Relaxed structures: LaRh2B2N

Films of LaRh2B2N with (100) faces were cut to different thicknesses. Each has the bulk's composition, and bare surfaces. Indices refer to the conventional cell of the ordered crystal (I4/mmm). The in-plane lattice was held at the bulk's, and all atoms relaxed.

LaRh2B2N (I4/mmm), relaxed in r2SCAN+rVV10:
{"group": "I4/mmm", "cell": {"a": 3.889, "c": 9.908}, "sites": [["B", "4e", 0, 0, 0.3532], ["La", "2a", 0, 0, 0], ["N", "2b", 0, 0, 0.5], ["Rh", "4d", 0, 0.5, 0.25]]}

The (100) surface of LaRh2B2N (I4/mmm), 3.9 Å film, relaxed in r2SCAN:
12
Lattice="3.9009 0 0 0 9.9236 0 0 0 14.9305" pbc="T T F"
Rh 0 2.343 6.516
Rh 0 7.58 6.516
La 1.95 4.962 6.588
N 1.95 0 6.708
B 1.95 1.422 6.663
B 1.95 8.501 6.663
N 0 4.962 8.223
La 0 0 8.343
B 0 3.539 8.267
B 0 6.384 8.267
Rh 1.95 2.618 8.415
Rh 1.95 7.305 8.415

The (100) surface of LaRh2B2N (I4/mmm), 3.9 Å film, relaxed in PBEsol:
12
Lattice="3.8611 0 0 0 9.9255 0 0 0 14.9305" pbc="T T F"
Rh 0 2.359 6.518
Rh 0 7.566 6.518
La 1.931 4.963 6.627
N 1.931 0 6.683
B 1.931 1.427 6.653
B 1.931 8.498 6.653
N 0 4.963 8.247
La 0 0 8.303
B 0 3.535 8.277
B 0 6.39 8.277
Rh 1.931 2.603 8.412
Rh 1.931 7.322 8.412

The (100) surface of LaRh2B2N (I4/mmm), 3.9 Å film, relaxed in r2SCAN+rVV10:
12
Lattice="3.8892 0 0 0 9.908 0 0 0 14.9305" pbc="T T F"
Rh 0 2.346 6.514
Rh 0 7.562 6.514
La 1.945 4.954 6.588
N 1.945 0 6.698
B 1.945 1.422 6.657
B 1.945 8.486 6.657
N 0 4.954 8.232
La 0 0 8.343
B 0 3.532 8.274
B 0 6.376 8.274
Rh 1.945 2.608 8.416
Rh 1.945 7.3 8.416

The (100) surface of LaRh2B2N (I4/mmm), 5.8 Å film, relaxed in r2SCAN:
18
Lattice="3.9009 0 0 0 9.9236 0 0 0 16.861" pbc="T T F"
N 1.95 0 6.541
Rh 0 2.414 6.534
Rh 0 7.509 6.534
B 1.95 1.404 6.553
La 1.95 4.962 6.571
B 1.95 8.519 6.553
La 0 0 8.431
Rh 1.95 2.513 8.431
B 0 3.489 8.431
N 0 4.962 8.431
B 0 6.435 8.431
Rh 1.95 7.41 8.431
N 1.95 0 10.32
B 1.95 1.404 10.308
Rh 0 2.414 10.327
La 1.95 4.962 10.29
Rh 0 7.509 10.327
B 1.95 8.519 10.308

The (100) surface of LaRh2B2N (I4/mmm), 5.8 Å film, relaxed in PBEsol:
18
Lattice="3.8611 0 0 0 9.9255 0 0 0 16.861" pbc="T T F"
Rh 0 2.423 6.544
Rh 0 7.502 6.544
N 1.931 0 6.552
B 1.931 1.407 6.569
La 1.931 4.963 6.601
B 1.931 8.518 6.569
La 0 0 8.431
Rh 1.931 2.51 8.431
B 0 3.486 8.431
N 0 4.963 8.431
B 0 6.439 8.431
Rh 1.931 7.416 8.431
N 1.931 0 10.309
B 1.931 1.407 10.292
Rh 0 2.423 10.317
La 1.931 4.963 10.26
Rh 0 7.502 10.317
B 1.931 8.518 10.292

The (100) surface of LaRh2B2N (I4/mmm), 5.8 Å film, relaxed in r2SCAN+rVV10:
18
Lattice="3.8892 0 0 0 9.908 0 0 0 16.861" pbc="T T F"
N 1.945 0 6.541
B 1.945 1.404 6.55
Rh 0 2.413 6.533
Rh 0 7.495 6.533
B 1.945 8.504 6.55
La 1.945 4.954 6.573
La 0 0 8.431
Rh 1.945 2.507 8.431
B 0 3.482 8.431
N 0 4.954 8.431
B 0 6.426 8.431
Rh 1.945 7.401 8.431
N 1.945 0 10.32
B 1.945 1.404 10.311
Rh 0 2.413 10.328
La 1.945 4.954 10.288
Rh 0 7.495 10.328
B 1.945 8.504 10.311

The (100) surface of LaRh2B2N (I4/mmm), 7.7 Å film, relaxed in r2SCAN:
24
Lattice="3.9009 0 0 0 9.9236 0 0 0 18.7915" pbc="T T F"
N 1.95 0 6.528
Rh 0 2.401 6.521
Rh 0 7.522 6.521
B 1.95 1.406 6.551
La 1.95 4.962 6.591
B 1.95 8.518 6.551
La 0 0 8.389
Rh 1.95 2.493 8.439
B 0 3.495 8.367
N 0 4.962 8.384
B 0 6.428 8.367
Rh 1.95 7.431 8.439
N 1.95 0 10.407
B 1.95 1.466 10.424
Rh 0 2.469 10.352
La 1.95 4.962 10.403
Rh 0 7.455 10.352
B 1.95 8.457 10.424
La 0 0 12.2
B 0 3.556 12.241
B 0 6.367 12.241
Rh 1.95 2.561 12.271
N 0 4.962 12.264
Rh 1.95 7.363 12.271

The (100) surface of LaRh2B2N (I4/mmm), 7.7 Å film, relaxed in PBEsol:
24
Lattice="3.8611 0 0 0 9.9255 0 0 0 18.7915" pbc="T T F"
N 1.931 0 6.542
Rh 0 2.41 6.543
Rh 0 7.516 6.543
B 1.931 1.407 6.577
La 1.931 4.963 6.642
B 1.931 8.518 6.577
La 0 0 8.391
Rh 1.931 2.491 8.447
B 0 3.496 8.386
N 0 4.963 8.399
B 0 6.43 8.386
Rh 1.931 7.435 8.447
Rh 0 2.472 10.345
Rh 0 7.454 10.345
N 1.931 0 10.393
B 1.931 1.467 10.406
La 1.931 4.963 10.4
B 1.931 8.459 10.406
La 0 0 12.15
Rh 1.931 2.553 12.249
B 0 3.555 12.215
N 0 4.963 12.249
B 0 6.37 12.215
Rh 1.931 7.373 12.249

The (100) surface of LaRh2B2N (I4/mmm), 7.7 Å film, relaxed in r2SCAN+rVV10:
24
Lattice="3.8892 0 0 0 9.908 0 0 0 18.7915" pbc="T T F"
N 1.945 0 6.529
B 1.945 1.405 6.55
Rh 0 2.4 6.523
Rh 0 7.508 6.523
B 1.945 8.503 6.55
La 1.945 4.954 6.594
La 0 0 8.396
Rh 1.945 2.488 8.44
B 0 3.488 8.371
N 0 4.954 8.392
B 0 6.42 8.371
Rh 1.945 7.42 8.44
N 1.945 0 10.4
B 1.945 1.466 10.421
Rh 0 2.466 10.351
La 1.945 4.954 10.395
Rh 0 7.442 10.351
B 1.945 8.442 10.421
La 0 0 12.198
B 0 3.549 12.242
B 0 6.359 12.242
Rh 1.945 2.554 12.268
N 0 4.954 12.263
Rh 1.945 7.354 12.268

The (100) surface of LaRh2B2N (I4/mmm), 9.7 Å film, relaxed in r2SCAN:
30
Lattice="3.9009 0 0 0 9.9236 0 0 0 20.722" pbc="T T F"
N 1.95 0 6.518
B 1.95 1.404 6.541
Rh 0 2.399 6.512
Rh 0 7.524 6.512
B 1.95 8.52 6.541
La 1.95 4.962 6.564
La 0 0 8.408
Rh 1.95 2.496 8.422
B 0 3.494 8.364
N 0 4.962 8.363
B 0 6.43 8.364
Rh 1.95 7.428 8.422
N 1.95 0 10.361
B 1.95 1.457 10.361
Rh 0 2.496 10.361
La 1.95 4.962 10.361
Rh 0 7.427 10.361
B 1.95 8.466 10.361
La 0 0 12.314
Rh 1.95 2.496 12.3
Rh 1.95 7.428 12.3
B 0 3.494 12.358
N 0 4.962 12.359
B 0 6.43 12.358
N 1.95 0 14.204
B 1.95 1.404 14.181
Rh 0 2.399 14.21
La 1.95 4.962 14.158
Rh 0 7.524 14.21
B 1.95 8.52 14.181

The (100) surface of LaRh2B2N (I4/mmm), 9.7 Å film, relaxed in PBEsol:
30
Lattice="3.8611 0 0 0 9.9255 0 0 0 20.722" pbc="T T F"
N 1.931 0 6.544
Rh 0 2.406 6.543
Rh 0 7.519 6.543
B 1.931 1.406 6.577
La 1.931 4.963 6.623
B 1.931 8.52 6.577
La 0 0 8.427
Rh 1.931 2.494 8.44
B 0 3.493 8.39
N 0 4.963 8.386
B 0 6.432 8.39
Rh 1.931 7.432 8.44
N 1.931 0 10.361
B 1.931 1.456 10.361
Rh 0 2.497 10.361
La 1.931 4.963 10.361
Rh 0 7.429 10.361
B 1.931 8.47 10.361
La 0 0 12.295
Rh 1.931 2.494 12.282
B 0 3.493 12.332
N 0 4.963 12.336
B 0 6.432 12.332
Rh 1.931 7.432 12.282
B 1.931 1.406 14.145
La 1.931 4.963 14.099
B 1.931 8.52 14.145
N 1.931 0 14.178
Rh 0 2.406 14.179
Rh 0 7.519 14.179

The (100) surface of LaRh2B2N (I4/mmm), 9.7 Å film, relaxed in r2SCAN+rVV10:
30
Lattice="3.8892 0 0 0 9.908 0 0 0 20.722" pbc="T T F"
N 1.945 0 6.523
B 1.945 1.403 6.543
Rh 0 2.398 6.517
Rh 0 7.51 6.517
B 1.945 8.505 6.543
La 1.945 4.954 6.571
La 0 0 8.415
Rh 1.945 2.491 8.426
B 0 3.487 8.37
N 0 4.954 8.373
B 0 6.421 8.37
Rh 1.945 7.417 8.426
N 1.945 0 10.361
B 1.945 1.457 10.361
Rh 0 2.492 10.361
La 1.945 4.954 10.361
Rh 0 7.416 10.361
B 1.945 8.451 10.361
La 0 0 12.307
Rh 1.945 2.491 12.296
N 0 4.954 12.349
Rh 1.945 7.417 12.296
B 0 3.487 12.352
B 0 6.421 12.352
N 1.945 0 14.199
B 1.945 1.403 14.179
Rh 0 2.398 14.206
La 1.945 4.954 14.151
Rh 0 7.51 14.206
B 1.945 8.505 14.179
